Relaxed crystal structures

EuRhAs (P63/mmc), relaxed in r2SCAN:
{"group": "P6_3/mmc", "cell": {"a": 4.183, "c": 8.546}, "sites": [["Eu", "2a", 0, 0, 0], ["Rh", "2d", "1/3", "2/3", 0.75], ["As", "2c", "1/3", "2/3", 0.25]]}

EuRhPt (Imma), relaxed in r2SCAN:
{"group": "Imma", "cell": {"a": 5.415, "b": 5.413, "c": 7.667}, "sites": [["Eu", "4e", 0, 0.25, 0.1265], ["Rh", "4b", 0, 0, 0.5], ["Pt", "4d", 0.25, 0.25, 0.75]]}

EuRhIr (Imma), relaxed in r2SCAN:
{"group": "Imma", "cell": {"a": 5.314, "b": 5.414, "c": 7.634}, "sites": [["Eu", "4e", 0, 0.25, 0.124], ["Rh", "4b", 0, 0, 0.5], ["Ir", "4d", 0.25, 0.25, 0.75]]}

EuIrPt (Imma), relaxed in r2SCAN:
{"group": "Imma", "cell": {"a": 5.437, "b": 5.363, "c": 7.747}, "sites": [["Eu", "4e", 0, 0.25, 0.1276], ["Ir", "4b", 0, 0, 0.5], ["Pt", "4d", 0.25, 0.25, 0.75]]}

EuNiIr (Imma), relaxed in r2SCAN:
{"group": "Imma", "cell": {"a": 5.201, "b": 5.313, "c": 7.404}, "sites": [["Eu", "4e", 0, 0.25, 0.1259], ["Ir", "4b", 0, 0, 0.5], ["Ni", "4d", 0.25, 0.25, 0.75]]}

EuNiIr (P4122), relaxed in r2SCAN:
{"group": "P4_122", "cell": {"a": 5.232, "c": 7.447}, "sites": [["Eu", "4c", 0.2539, 0.2539, 0.375], ["Ir", "4a", 0, 0.2505, 0], ["Ni", "4b", 0.5, 0.2489, 0]]}

EuNiIr (Cmcm), relaxed in r2SCAN:
{"group": "Cmcm", "cell": {"a": 5.203, "b": 9.048, "c": 8.722}, "sites": [["Eu", "8f", 0, 0.3354, 0.0656], ["Ir", "4a", 0, 0, 0], ["Ir", "4c", 0, 0.8364, 0.25], ["Ni", "8g", 0.2465, 0.0896, 0.25]]}
